Relaxed structures from a DFT study of interstitial O in a stack of monoclinic HfO2(010) between W(110) electrodes

They can include metastable forms and reference structures, such as a clean host or a free molecule. Learned potentials proposed many of the starting structures, and made any amorphous part.

A periodic cell (Hf56O113W75), relaxed in r2SCAN:
244
Lattice="10.59 0 0 -1.6816 10.0883 0 0.0803 -0.7164 30.0287" pbc="T T T"
W 0.746 6.184 0.044
W 6.113 7.572 0.023
W 5.529 2.265 0.083
W 8.496 5.54 0.135
W 3.304 6.885 0.087
W 3.191 4.257 0.155
W 6.811 1.162 2.148
W 9.521 1.832 2.147
W 4.077 0.483 2.16
W 1.634 2.494 2.184
W 4.341 3.176 2.234
W 7.061 3.856 2.231
W 9.784 4.505 2.205
W 1.878 5.184 2.245
W 7.324 6.545 2.217
W -0.557 7.212 2.223
W 2.153 7.896 2.226
W 4.864 8.574 2.177
W 7.601 9.229 2.173
W -0.293 9.901 2.166
W 4.634 5.872 2.264
W 8.043 0.157 4.39
W 0.161 0.83 4.421
W 2.86 1.502 4.433
W 5.578 2.167 4.421
W 8.296 2.841 4.415
W 5.841 4.868 4.445
W 6.102 7.567 4.422
W 8.807 8.22 4.434
W 0.909 8.911 4.435
W 3.633 9.579 4.413
W 0.407 3.507 4.45
W 3.115 4.189 4.48
W 8.554 5.535 4.459
W 0.663 6.215 4.462
W 3.373 6.889 4.452
W 4.085 0.505 6.647
W 6.796 1.168 6.611
W 9.542 1.806 6.63
W 4.887 8.589 6.612
W 7.571 9.218 6.644
W 4.344 3.197 6.691
W 7.067 3.857 6.659
W 9.814 4.54 6.702
W 1.864 5.176 6.708
W 4.617 5.899 6.654
W 7.336 6.525 6.701
W -0.571 7.194 6.704
W 2.136 7.893 6.668
W -0.297 9.901 6.676
W 1.625 2.511 6.75
W 8.35 2.857 8.661
W 3.307 6.917 8.713
W 3.173 4.244 8.847
W 6.028 7.6 8.819
W 3.636 9.589 8.783
W 8.014 0.179 8.904
W 0.022 0.77 8.858
W 2.935 1.513 8.92
W 5.621 2.159 8.896
W 5.831 4.849 8.906
W 8.773 8.202 8.933
W 0.831 8.932 8.88
W 8.525 5.539 9.036
W 0.568 6.239 9.001
W 0.43 3.504 9.111
O 2.292 3.042 10.297
O 2.585 0.127 10.611
O 0.052 1.881 10.573
O 4.413 4.821 10.578
O 7.051 5.12 10.607
O 5.593 7.473 10.826
O 3.597 9.57 10.811
O 7.931 0.081 10.876
O 5.899 2.392 11.019
Hf 7.278 8.518 11.439
Hf 7.882 3.439 11.508
Hf 3.966 2.948 11.587
Hf 1.968 8.663 11.558
Hf 0.994 0.749 11.949
Hf 0.217 5.74 11.959
Hf 5.511 5.862 12.05
Hf 6.348 0.574 12.126
O 1.886 6.86 12.522
O 2.667 1.782 12.671
O 9.264 4.434 12.732
O 7.185 6.892 12.732
O 7.917 1.851 12.778
O 8.52 9.51 12.877
O 4.054 4.402 13.06
O 6.659 4.388 13.107
O 1.288 4.499 13.134
O 0.581 9.378 13.084
O 3.187 9.48 13.199
O 5.16 1.924 13.309
O -0.756 6.868 13.329
O 5.862 9.399 13.261
O 0.091 1.809 13.451
O 4.482 6.877 13.454
Hf 8.963 0.73 14.139
Hf 2.768 5.771 14.083
Hf 8.133 5.758 14.081
Hf 3.594 0.729 14.191
Hf -0.731 8.54 14.543
Hf 0.14 3.501 14.562
Hf 5.389 3.552 14.631
Hf 4.541 8.55 14.65
O 8.978 2.473 15.23
O 2.779 7.489 15.241
O 8.145 7.492 15.213
O 3.675 2.464 15.292
O 2.345 -0.151 15.617
O 10.322 -0.151 15.636
O 1.559 4.899 15.628
O 6.84 4.907 15.601
O 9.5 4.912 15.597
O 4.999 -0.132 15.741
O 7.681 -0.125 15.678
O 4.183 4.921 15.691
O 6.327 2.429 16.016
O 1.023 2.464 16.045
O 0.17 7.495 16.025
O 5.477 7.496 16.084
Hf 8.046 3.507 16.704
Hf 7.22 8.549 16.715
Hf 1.899 8.553 16.746
Hf 2.747 3.528 16.752
Hf 0.167 5.764 17.141
Hf 0.993 0.728 17.163
Hf 6.308 0.72 17.188
Hf 5.46 5.775 17.187
O 2.72 1.773 17.828
O 8.03 1.789 17.824
O 1.888 6.823 17.836
O 7.204 6.815 17.821
O 4.02 4.396 18.217
O 9.325 4.39 18.152
O 3.186 9.419 18.229
O 8.486 9.429 18.174
O 1.373 4.385 18.281
O 6.67 4.368 18.255
O 0.532 9.421 18.262
O 5.841 9.416 18.282
O 0.085 1.782 18.641
O 5.378 1.791 18.645
O -0.736 6.811 18.636
O 4.542 6.825 18.663
Hf 3.647 0.743 19.32
Hf 8.935 0.728 19.315
Hf 2.8 5.787 19.338
Hf 8.104 5.754 19.305
Hf -0.734 8.536 19.743
Hf 0.086 3.514 19.754
Hf 5.375 3.527 19.755
Hf 4.556 8.568 19.77
O 3.632 2.485 20.398
O 8.926 2.476 20.385
O 8.126 7.484 20.396
O 2.824 7.506 20.451
O 10.303 -0.152 20.846
O 2.37 -0.15 20.769
O 7.652 -0.14 20.771
O 1.512 4.924 20.793
O 6.803 4.908 20.754
O 5.006 -0.129 20.884
O 4.158 4.9 20.909
O 9.454 4.9 20.877
O 0.999 2.467 21.216
O 6.275 2.455 21.221
O 0.183 7.506 21.238
O 5.488 7.476 21.211
Hf 2.713 3.533 21.919
Hf 7.99 3.519 21.888
Hf 7.199 8.536 21.874
Hf 1.902 8.584 21.924
Hf 1.01 0.709 22.309
Hf 6.252 0.765 22.371
Hf 0.152 5.779 22.362
Hf 5.419 5.79 22.383
O 2.738 1.788 22.948
O 8.016 1.763 22.959
O 7.174 6.839 23.059
O 1.869 6.88 23.089
O 5.818 9.35 23.318
O 6.606 4.35 23.356
O 1.339 4.379 23.445
O 9.274 4.356 23.401
O 8.515 9.338 23.376
O 0.54 9.444 23.436
O 3.179 9.458 23.403
O 3.945 4.441 23.457
O 0.103 1.735 23.77
O -0.715 6.82 23.849
O 5.35 1.864 23.872
O 4.486 6.853 23.852
Hf 8.908 0.618 24.365
Hf 3.585 0.807 24.527
Hf 8.1 5.732 24.463
Hf 2.746 5.8 24.541
Hf -0.01 3.421 24.934
Hf 4.559 8.655 24.908
Hf 5.278 3.591 24.994
Hf -0.65 8.596 25.007
O 7.369 0.139 25.617
O 9.077 2.166 25.621
O 3.47 2.549 25.644
O 6.678 5.001 25.729
O 2.375 -0.111 25.923
O 4.944 -0.031 25.938
O 1.308 4.953 25.92
O 8.596 7.178 25.902
O 3.086 7.411 25.95
O 10.126 -0.398 26.089
O 9.253 4.625 26.13
O 3.953 4.946 26.225
O 5.837 7.605 26.296
O 0.533 7.58 26.414
O 0.846 2.409 26.511
O 6.127 2.675 26.599
Hf 2.439 3.606 27.086
Hf 1.972 8.902 27.159
Hf -0.218 5.956 27.311
Hf 6.41 0.756 27.376
Hf 9.925 1.249 27.379
Hf 7.492 4.092 27.365
Hf 7.496 8.093 27.359
Hf 4.507 6.584 27.488
O 8.235 -0.267 27.905
O 8.203 2.188 27.911
O 4.004 8.739 27.882
O 8.512 5.999 28.23
O 0.602 4.341 28.336
O 5.995 5.294 28.254
O 4.495 0.857 28.422
O 2.32 2.418 28.764
W 8.146 -0.584 29.934
W 2.982 0.718 29.872
W 8.355 2.215 29.939
W 0.503 2.728 29.949
W 3.712 8.724 29.881
W 0.302 0.011 29.975
W 5.81 4.181 30.025
W 8.932 7.457 29.961
W 1.003 8.163 29.972

A periodic cell (Hf56O113W75), relaxed in r2SCAN:
244
Lattice="10.59 0 0 -1.6816 10.0883 0 0.0803 -0.7164 30.0287" pbc="T T T"
W 0.771 6.17 0.043
W 6.139 7.561 0.018
W 5.552 2.253 0.084
W 8.525 5.528 0.134
W 3.328 6.872 0.087
W 3.214 4.243 0.153
W 6.842 1.145 2.149
W 9.552 1.816 2.147
W 4.107 0.467 2.161
W 1.661 2.478 2.185
W 4.369 3.158 2.232
W 7.093 3.841 2.23
W 9.815 4.489 2.205
W 1.91 5.167 2.244
W 7.355 6.53 2.215
W -0.525 7.197 2.221
W 2.185 7.879 2.227
W 4.897 8.558 2.176
W 7.63 9.215 2.174
W -0.263 9.887 2.162
W 4.667 5.857 2.263
W 8.078 0.14 4.392
W 0.191 0.814 4.428
W 2.892 1.483 4.431
W 5.615 2.15 4.419
W 8.331 2.822 4.415
W 0.443 3.493 4.45
W 5.876 4.847 4.438
W 3.414 6.869 4.45
W 6.141 7.551 4.43
W 8.844 8.21 4.427
W 0.943 8.894 4.433
W 3.672 9.559 4.413
W 3.153 4.168 4.48
W 8.589 5.517 4.453
W 0.703 6.198 4.461
W 4.121 0.487 6.639
W 6.83 1.15 6.61
W 9.571 1.806 6.64
W 4.938 8.561 6.629
W 4.379 3.173 6.682
W 7.112 3.838 6.662
W -0.743 4.526 6.699
W 1.909 5.162 6.697
W 4.674 5.871 6.656
W 7.387 6.517 6.67
W -0.536 7.183 6.7
W 2.189 7.871 6.653
W 7.615 9.203 6.674
W -0.272 9.887 6.679
W 1.65 2.49 6.761
W 8.363 2.866 8.701
W 3.362 6.891 8.7
W 3.216 4.235 8.839
W 0.921 8.904 8.818
W 3.663 9.571 8.789
W 8.002 0.184 8.867
W 0.036 0.775 8.942
W 2.958 1.498 8.91
W 5.639 2.136 8.875
W 5.924 4.867 8.878
W 6.135 7.53 8.903
W 8.765 8.163 8.917
W 8.588 5.47 9.041
W 0.649 6.222 8.986
W 0.494 3.506 9.113
O 2.33 3.044 10.286
O 2.544 0.08 10.552
O 0.075 1.985 10.591
O 4.524 4.786 10.554
O 8.962 9.422 10.602
O 3.577 9.555 10.809
O 7.925 0.113 10.862
O 5.537 7.548 10.86
O 5.903 2.37 11.007
Hf 7.826 3.456 11.531
Hf 7.25 8.584 11.531
Hf 3.975 2.94 11.58
Hf 1.938 8.657 11.55
Hf 0.153 5.722 11.939
Hf 0.944 0.725 11.962
Hf 5.44 5.919 12.027
Hf 6.334 0.574 12.103
O 1.831 6.857 12.512
O 2.669 1.755 12.629
O 7.147 6.878 12.708
O 7.917 1.856 12.762
O 9.226 4.415 12.785
O 4.006 4.419 13.039
O 6.611 4.413 12.99
O 1.244 4.5 13.127
O 0.547 9.377 13.07
O 8.474 9.504 13.056
O 5.845 9.387 13.24
O 3.162 9.489 13.191
O 5.15 1.932 13.299
O -0.8 6.886 13.31
O 4.428 6.889 13.445
O 0.066 1.81 13.467
Hf 2.712 5.776 14.071
Hf 8.109 5.774 14.078
Hf 3.564 0.733 14.177
Hf 8.931 0.744 14.178
Hf -0.773 8.557 14.548
Hf 0.102 3.513 14.559
Hf 5.347 3.562 14.61
Hf 4.5 8.561 14.65
O 8.947 2.49 15.243
O 2.745 7.499 15.234
O 8.112 7.495 15.218
O 3.643 2.479 15.266
O 6.801 4.903 15.546
O 2.31 -0.141 15.604
O 1.524 4.908 15.622
O 9.462 4.929 15.606
O 4.966 -0.122 15.736
O 7.638 -0.121 15.669
O 10.281 -0.14 15.689
O 4.149 4.927 15.681
O 6.286 2.444 16.007
O 0.994 2.474 16.049
O 0.139 7.501 16.033
O 5.446 7.502 16.075
Hf 2.717 3.535 16.745
Hf 8.009 3.523 16.706
Hf 1.864 8.56 16.744
Hf 7.19 8.557 16.727
Hf 0.138 5.772 17.142
Hf 0.966 0.739 17.171
Hf 6.274 0.733 17.185
Hf 5.423 5.784 17.179
O 2.707 1.781 17.819
O 8.003 1.798 17.817
O 1.866 6.831 17.834
O 7.179 6.815 17.811
O 3.993 4.405 18.211
O 6.638 4.379 18.239
O 9.296 4.396 18.155
O 3.16 9.428 18.225
O 8.457 9.43 18.197
O 1.349 4.392 18.278
O 0.507 9.431 18.26
O 5.813 9.426 18.274
O 0.062 1.79 18.645
O 5.357 1.8 18.646
O -0.759 6.818 18.64
O 4.52 6.832 18.656
Hf 8.91 0.738 19.315
Hf 3.626 0.751 19.319
Hf 2.776 5.793 19.335
Hf 8.082 5.764 19.304
Hf -0.757 8.545 19.746
Hf 0.066 3.523 19.757
Hf 5.353 3.535 19.755
Hf 4.534 8.575 19.77
O 3.613 2.494 20.394
O 8.905 2.486 20.384
O 2.806 7.514 20.448
O 8.106 7.491 20.397
O 6.784 4.913 20.747
O 2.352 -0.142 20.768
O 7.633 -0.133 20.767
O 1.494 4.931 20.791
O 4.988 -0.121 20.881
O 10.283 -0.142 20.852
O 4.14 4.909 20.907
O 9.435 4.91 20.878
O 0.982 2.475 21.217
O 6.256 2.464 21.221
O 0.166 7.515 21.24
O 5.471 7.484 21.209
Hf 2.698 3.54 21.921
Hf 7.974 3.528 21.89
Hf 7.184 8.545 21.877
Hf 1.887 8.591 21.925
Hf 0.998 0.715 22.31
Hf 6.239 0.772 22.369
Hf 0.139 5.786 22.362
Hf 5.406 5.797 22.382
O 2.728 1.795 22.949
O 8.005 1.77 22.957
O 7.163 6.845 23.058
O 1.86 6.886 23.089
O 5.808 9.36 23.315
O 1.329 4.387 23.444
O 6.594 4.358 23.355
O 9.264 4.363 23.401
O 8.505 9.344 23.376
O 0.531 9.452 23.437
O 3.171 9.463 23.402
O 3.937 4.446 23.457
O 0.094 1.743 23.769
O -0.724 6.828 23.847
O 5.344 1.869 23.873
O 4.479 6.86 23.851
Hf 8.903 0.628 24.365
Hf 3.581 0.813 24.529
Hf 8.095 5.741 24.464
Hf 2.742 5.806 24.541
Hf -0.012 3.428 24.937
Hf 4.557 8.661 24.91
Hf 5.276 3.595 24.998
Hf -0.651 8.601 25.011
O 7.371 0.14 25.617
O 9.075 2.172 25.623
O 3.472 2.553 25.647
O 6.68 5.002 25.732
O 2.378 -0.109 25.926
O 4.945 -0.027 25.938
O 1.311 4.958 25.92
O 8.599 7.18 25.905
O 3.089 7.413 25.952
O 10.129 -0.394 26.087
O 9.258 4.632 26.13
O 3.956 4.949 26.225
O 5.842 7.607 26.291
O 0.537 7.582 26.409
O 0.849 2.413 26.508
O 6.134 2.675 26.598
Hf 2.442 3.612 27.09
Hf 1.978 8.902 27.159
Hf -0.208 5.959 27.315
Hf 6.418 0.757 27.378
Hf 9.934 1.249 27.381
Hf 7.502 4.09 27.364
Hf 7.501 8.094 27.36
Hf 4.518 6.585 27.486
O 8.242 -0.268 27.904
O 8.212 2.185 27.912
O 4.012 8.738 27.881
O 8.524 5.991 28.235
O 0.619 4.339 28.334
O 6.008 5.293 28.257
O 4.512 0.859 28.422
O 2.339 2.408 28.759
W 8.168 -0.592 29.935
W 3.005 0.707 29.868
W 8.377 2.202 29.939
W 0.529 2.708 29.947
W 3.732 8.711 29.885
W 0.326 -0.004 29.968
W 5.835 4.169 30.026
W 8.955 7.443 29.959
W 1.025 8.152 29.968

A periodic cell (Hf56O113W75), relaxed in r2SCAN:
244
Lattice="10.59 0 0 -1.6816 10.0883 0 0.0803 -0.7164 30.0287" pbc="T T T"
W 0.76 6.168 0.039
W 6.124 7.56 0.014
W 5.542 2.247 0.078
W 3.202 4.239 0.15
W 8.508 5.527 0.133
W 3.314 6.871 0.084
W 6.824 1.147 2.143
W 9.533 1.819 2.14
W 4.091 0.467 2.159
W 1.647 2.48 2.181
W 4.352 3.16 2.228
W 7.07 3.842 2.228
W 9.799 4.494 2.195
W 1.89 5.17 2.241
W 7.336 6.534 2.209
W -0.542 7.201 2.216
W 2.164 7.88 2.225
W 4.876 8.562 2.174
W 7.61 9.215 2.168
W -0.279 9.891 2.155
W 4.647 5.86 2.255
W 8.057 0.146 4.386
W 0.175 0.811 4.409
W 2.875 1.484 4.426
W 5.586 2.149 4.426
W 8.309 2.83 4.405
W 0.426 3.495 4.444
W 5.852 4.853 4.431
W 8.569 5.524 4.44
W 6.113 7.544 4.426
W 8.825 8.216 4.416
W 0.933 8.895 4.438
W 3.652 9.563 4.412
W 3.137 4.175 4.471
W 0.683 6.199 4.459
W 3.394 6.874 4.451
W 6.812 1.147 6.608
W 9.546 1.813 6.624
W 7.078 3.845 6.642
W 4.917 8.569 6.621
W 7.587 9.205 6.639
W 4.097 0.501 6.672
W 1.658 2.509 6.719
W 4.356 3.188 6.681
W 9.811 4.545 6.686
W 1.888 5.174 6.704
W 4.632 5.855 6.671
W 7.364 6.531 6.667
W -0.546 7.211 6.693
W 2.172 7.892 6.661
W -0.289 9.904 6.675
W 8.283 2.808 8.679
W 3.417 6.934 8.709
W 0.062 0.771 8.794
W 3.695 9.573 8.783
W 8.075 0.183 8.902
W 3.01 1.549 8.927
W 5.616 2.151 8.883
W 5.845 4.863 8.873
W 8.579 5.535 8.936
W 0.752 6.284 8.937
W 6.118 7.522 8.855
W 0.87 8.903 8.871
W 0.402 3.498 8.971
W 3.088 4.178 9.011
W 8.818 8.175 8.963
O 9.265 3.918 10.223
O 0.552 1.944 10.419
O 1.334 4.762 10.354
O 2.654 0.114 10.584
O 4.45 4.808 10.594
O 5.578 7.531 10.849
O 3.634 9.508 10.81
O 7.953 0.059 10.884
O 5.912 2.336 11.03
Hf 7.332 8.521 11.427
Hf 4.064 2.948 11.62
Hf 7.795 3.441 11.563
Hf 1.986 8.649 11.56
Hf 1.049 0.728 11.927
Hf 0.205 5.65 11.929
Hf 5.456 5.936 12.038
Hf 6.371 0.531 12.11
O 1.872 6.816 12.456
O 2.705 1.807 12.616
O 7.942 1.849 12.747
O 7.216 6.843 12.651
O 9.245 4.428 12.835
O 8.541 9.503 12.879
O 6.616 4.415 13.019
O 4.031 4.423 13.076
O 0.596 9.398 13.072
O 1.27 4.499 13.196
O 3.192 9.485 13.196
O 5.199 1.919 13.333
O 5.877 9.396 13.283
O 0.098 1.815 13.406
O -0.714 6.849 13.363
O 4.46 6.9 13.46
Hf 8.984 0.719 14.136
Hf 2.735 5.776 14.092
Hf 8.145 5.778 14.083
Hf 3.603 0.743 14.188
Hf -0.723 8.534 14.533
Hf 0.11 3.498 14.567
Hf 5.371 3.57 14.631
Hf 4.531 8.574 14.666
O 8.958 2.462 15.222
O 2.752 7.51 15.226
O 8.125 7.519 15.183
O 3.661 2.484 15.274
O 2.346 -0.143 15.604
O 10.321 -0.141 15.63
O 6.828 4.908 15.556
O 9.479 4.912 15.626
O 4.991 -0.112 15.738
O 7.675 -0.113 15.683
O 1.544 4.913 15.652
O 4.167 4.937 15.695
O 1.013 2.466 16.045
O 6.306 2.451 16.027
O 0.147 7.509 16.049
O 5.464 7.506 16.086
Hf 8.037 3.515 16.703
Hf 7.215 8.561 16.716
Hf 2.735 3.538 16.757
Hf 1.886 8.562 16.753
Hf 0.99 0.734 17.163
Hf 6.304 0.734 17.191
Hf 0.159 5.767 17.151
Hf 5.45 5.786 17.189
O 2.722 1.777 17.82
O 8.03 1.798 17.821
O 1.888 6.83 17.837
O 7.21 6.816 17.801
O 4.015 4.404 18.217
O 6.664 4.378 18.241
O 9.318 4.391 18.162
O 3.184 9.428 18.225
O 8.483 9.435 18.169
O 1.37 4.388 18.287
O 0.529 9.429 18.262
O 5.84 9.424 18.281
O 0.086 1.787 18.642
O -0.736 6.815 18.648
O 5.378 1.798 18.651
O 4.544 6.831 18.664
Hf 8.935 0.735 19.317
Hf 3.645 0.752 19.324
Hf 2.796 5.793 19.343
Hf 8.102 5.762 19.305
Hf -0.736 8.542 19.748
Hf 0.082 3.519 19.76
Hf 5.372 3.535 19.757
Hf 4.554 8.577 19.774
O 3.628 2.495 20.394
O 8.923 2.481 20.386
O 2.822 7.515 20.45
O 8.118 7.495 20.389
O 6.8 4.913 20.747
O 2.369 -0.143 20.769
O 7.65 -0.133 20.769
O 10.301 -0.145 20.844
O 1.509 4.931 20.794
O 5.004 -0.12 20.882
O 4.155 4.908 20.909
O 9.449 4.908 20.879
O 0.997 2.473 21.218
O 6.27 2.464 21.223
O 0.178 7.515 21.241
O 5.485 7.484 21.211
Hf 2.711 3.54 21.924
Hf 7.988 3.527 21.892
Hf 7.197 8.544 21.877
Hf 1.901 8.591 21.928
Hf 1.01 0.714 22.312
Hf 6.251 0.773 22.374
Hf 0.15 5.785 22.365
Hf 5.418 5.797 22.385
O 2.74 1.793 22.947
O 8.016 1.77 22.958
O 7.176 6.844 23.056
O 1.87 6.885 23.088
O 5.819 9.357 23.316
O 1.34 4.385 23.444
O 6.606 4.357 23.355
O 9.275 4.364 23.401
O 8.516 9.345 23.372
O 0.542 9.451 23.437
O 3.181 9.464 23.401
O 3.946 4.447 23.457
O 0.105 1.741 23.769
O -0.714 6.827 23.849
O 5.352 1.87 23.873
O 4.487 6.859 23.851
Hf 8.911 0.625 24.367
Hf 3.588 0.813 24.531
Hf 8.102 5.739 24.466
Hf 2.749 5.805 24.544
Hf -0.006 3.426 24.937
Hf 4.563 8.66 24.911
Hf 5.281 3.596 24.999
Hf -0.646 8.6 25.012
O 7.375 0.143 25.616
O 9.08 2.172 25.62
O 3.475 2.554 25.646
O 6.683 5.004 25.73
O 2.38 -0.107 25.926
O 4.95 -0.029 25.936
O 1.314 4.958 25.92
O 8.597 7.185 25.9
O 3.09 7.414 25.95
O 10.131 -0.392 26.084
O 9.26 4.632 26.129
O 3.958 4.949 26.224
O 5.841 7.607 26.29
O 0.537 7.584 26.412
O 0.851 2.411 26.507
O 6.136 2.676 26.597
Hf 2.443 3.611 27.091
Hf 1.979 8.905 27.159
Hf -0.207 5.959 27.316
Hf 6.418 0.758 27.378
Hf 9.933 1.249 27.38
Hf 7.502 4.092 27.364
Hf 7.497 8.093 27.361
Hf 4.515 6.586 27.488
O 8.242 -0.267 27.903
O 8.212 2.186 27.909
O 4.011 8.738 27.882
O 8.521 5.996 28.227
O 0.614 4.335 28.331
O 6.004 5.292 28.254
O 4.499 0.856 28.409
O 2.329 2.403 28.755
W 8.154 -0.591 29.936
W 2.998 0.706 29.862
W 8.362 2.204 29.936
W 0.521 2.709 29.944
W 3.719 8.709 29.882
W 0.316 -0.004 29.968
W 5.821 4.167 30.02
W 8.943 7.444 29.952
W 1.015 8.149 29.966

A periodic cell (Hf56O113W75), relaxed in r2SCAN:
244
Lattice="10.59 0 0 -1.6816 10.0883 0 0.0803 -0.7164 30.0287" pbc="T T T"
W 0.73 6.165 0.039
W 6.104 7.554 0.017
W 5.511 2.245 0.077
W 8.485 5.519 0.136
W 3.285 6.867 0.077
W 3.172 4.241 0.152
W 6.793 1.14 2.144
W 9.504 1.809 2.144
W 4.058 0.46 2.152
W 1.613 2.474 2.182
W 4.321 3.154 2.225
W 7.044 3.835 2.222
W 9.77 4.486 2.202
W 1.859 5.165 2.238
W 7.306 6.526 2.211
W -0.573 7.194 2.218
W 2.134 7.873 2.223
W 4.847 8.553 2.171
W 7.583 9.21 2.171
W -0.31 9.882 2.158
W 4.617 5.855 2.253
W 8.026 0.132 4.389
W 0.138 0.812 4.421
W 2.835 1.479 4.425
W 5.555 2.136 4.405
W 8.275 2.819 4.402
W 0.389 3.489 4.441
W 5.817 4.843 4.427
W 8.539 5.516 4.447
W 3.355 6.864 4.448
W 6.084 7.546 4.418
W 8.791 8.207 4.427
W 0.891 8.888 4.431
W 3.615 9.551 4.409
W 3.09 4.168 4.472
W 0.644 6.192 4.465
W 4.053 0.471 6.635
W 6.771 1.133 6.598
W 9.507 1.796 6.64
W 7.024 3.827 6.605
W 4.603 5.87 6.65
W 4.878 8.554 6.619
W 1.592 2.507 6.725
W 4.306 3.169 6.669
W 9.762 4.513 6.71
W 1.844 5.162 6.712
W 7.322 6.506 6.669
W -0.577 7.192 6.696
W 2.125 7.871 6.675
W 7.552 9.195 6.656
W -0.32 9.887 6.677
W 8.153 2.878 8.688
W 3.318 6.874 8.726
W -0.019 0.8 8.842
W 5.5 2.056 8.845
W 3.633 9.533 8.788
W 7.985 0.188 8.893
W 2.83 1.495 8.883
W 3.194 4.222 8.859
W 5.845 4.797 8.867
W 6.056 7.494 8.856
W 8.747 8.206 8.928
W 0.805 8.929 8.892
W 8.593 5.541 8.951
W 0.577 6.224 8.999
W 0.419 3.476 9.1
O 2.246 3.05 10.308
O 7.593 4.228 10.3
O 2.644 0.16 10.64
O 4.604 4.737 10.609
O -0.073 1.925 10.683
O 3.67 9.453 10.805
O 7.94 0.111 10.875
O 5.591 2.116 10.881
O 5.603 7.461 10.859
Hf 8.919 3.02 11.442
Hf 7.281 8.532 11.425
Hf 2.004 8.665 11.548
Hf 3.918 2.956 11.606
Hf 1.044 0.698 11.945
Hf 0.306 5.798 11.977
Hf 6.331 0.616 12.092
Hf 5.537 5.854 12.113
O 1.96 6.886 12.542
O 7.285 6.85 12.621
O 2.63 1.797 12.729
O 7.922 1.873 12.741
O 9.395 4.449 12.823
O 8.545 9.534 12.881
O 4.062 4.418 13.071
O 0.594 9.387 13.093
O 1.359 4.528 13.152
O 6.655 4.501 13.208
O 3.207 9.521 13.192
O -0.015 1.917 13.297
O 5.182 1.964 13.316
O -0.715 6.886 13.332
O 5.885 9.418 13.261
O 4.535 6.884 13.478
Hf 8.966 0.728 14.146
Hf 8.146 5.746 14.072
Hf 2.808 5.777 14.119
Hf 3.622 0.754 14.214
Hf -0.713 8.536 14.548
Hf 0.165 3.536 14.559
Hf 5.436 3.585 14.629
Hf 4.564 8.585 14.652
O 9.008 2.475 15.234
O 2.8 7.518 15.241
O 8.134 7.51 15.181
O 3.709 2.479 15.312
O 2.366 -0.145 15.623
O 10.338 -0.129 15.615
O 1.582 4.912 15.646
O 9.531 4.918 15.603
O 5.02 -0.111 15.745
O 7.695 -0.109 15.68
O 4.209 4.944 15.694
O 6.883 4.929 15.664
O 6.362 2.442 16.015
O 1.057 2.451 16.002
O 0.178 7.505 16.039
O 5.485 7.517 16.093
Hf 8.073 3.515 16.71
Hf 7.232 8.554 16.714
Hf 2.77 3.534 16.755
Hf 1.916 8.566 16.754
Hf 1.008 0.74 17.162
Hf 6.321 0.743 17.197
Hf 0.183 5.774 17.155
Hf 5.484 5.787 17.194
O 2.723 1.787 17.837
O 8.039 1.801 17.838
O 1.904 6.835 17.84
O 7.223 6.835 17.827
O 4.037 4.408 18.218
O 9.341 4.404 18.16
O 3.197 9.433 18.233
O 8.5 9.442 18.165
O 1.388 4.391 18.285
O 6.688 4.382 18.277
O 0.544 9.434 18.265
O 5.853 9.429 18.282
O 0.092 1.799 18.629
O 5.382 1.809 18.645
O -0.722 6.822 18.644
O 4.558 6.835 18.671
Hf 8.948 0.736 19.318
Hf 3.656 0.755 19.327
Hf 2.815 5.796 19.343
Hf 8.116 5.764 19.314
Hf -0.723 8.547 19.747
Hf 0.098 3.524 19.758
Hf 5.387 3.542 19.762
Hf 4.567 8.579 19.773
O 3.643 2.496 20.404
O 8.94 2.484 20.391
O 8.136 7.497 20.4
O 2.833 7.517 20.454
O 2.379 -0.14 20.773
O 7.663 -0.13 20.773
O 10.314 -0.141 20.845
O 1.521 4.935 20.796
O 6.813 4.922 20.768
O 5.015 -0.117 20.885
O 4.167 4.912 20.912
O 9.463 4.911 20.879
O 1.009 2.474 21.215
O 6.285 2.464 21.222
O 0.189 7.517 21.242
O 5.496 7.487 21.216
Hf 2.72 3.543 21.922
Hf 7.999 3.528 21.892
Hf 7.206 8.545 21.878
Hf 1.909 8.593 21.927
Hf 1.016 0.718 22.313
Hf 6.257 0.776 22.375
Hf 0.157 5.79 22.367
Hf 5.427 5.801 22.389
O 2.74 1.798 22.952
O 8.019 1.772 22.963
O 1.873 6.89 23.093
O 7.179 6.851 23.068
O 5.822 9.36 23.319
O 1.343 4.388 23.448
O 6.612 4.358 23.363
O 9.279 4.367 23.402
O 8.52 9.347 23.377
O 0.545 9.453 23.44
O 3.184 9.468 23.404
O 3.949 4.451 23.459
O 0.103 1.744 23.769
O 5.351 1.874 23.873
O -0.713 6.829 23.853
O 4.488 6.862 23.855
Hf 8.91 0.625 24.367
Hf 3.587 0.816 24.53
Hf 8.103 5.737 24.47
Hf 2.748 5.807 24.545
Hf -0.008 3.428 24.935
Hf 4.561 8.663 24.909
Hf 5.278 3.6 24.997
Hf -0.646 8.604 25.012
O 7.371 0.147 25.618
O 9.077 2.173 25.621
O 3.469 2.558 25.648
O 6.677 5.01 25.735
O 2.376 -0.1 25.926
O 4.946 -0.025 25.936
O 1.307 4.961 25.925
O 8.608 7.178 25.917
O 3.087 7.419 25.95
O 10.125 -0.394 26.09
O 9.252 4.628 26.125
O 3.951 4.952 26.225
O 5.838 7.609 26.294
O 0.537 7.59 26.416
O 0.844 2.412 26.509
O 6.123 2.679 26.599
Hf 2.435 3.611 27.091
Hf 1.973 8.914 27.163
Hf -0.224 5.964 27.305
Hf 6.407 0.761 27.376
Hf 9.921 1.254 27.378
Hf 7.491 4.094 27.367
Hf 7.494 8.098 27.361
Hf 4.504 6.59 27.485
O 8.228 -0.268 27.906
O 8.194 2.183 27.908
O 4.001 8.742 27.884
O 8.508 5.976 28.235
O 0.582 4.337 28.333
O 5.987 5.292 28.258
O 4.474 0.849 28.408
O 2.301 2.406 28.759
W 8.131 -0.601 29.934
W 2.968 0.7 29.86
W 8.339 2.196 29.938
W 0.491 2.702 29.944
W 3.7 8.704 29.884
W 0.29 -0.009 29.968
W 5.792 4.163 30.018
W 8.918 7.434 29.955
W 0.986 8.144 29.966
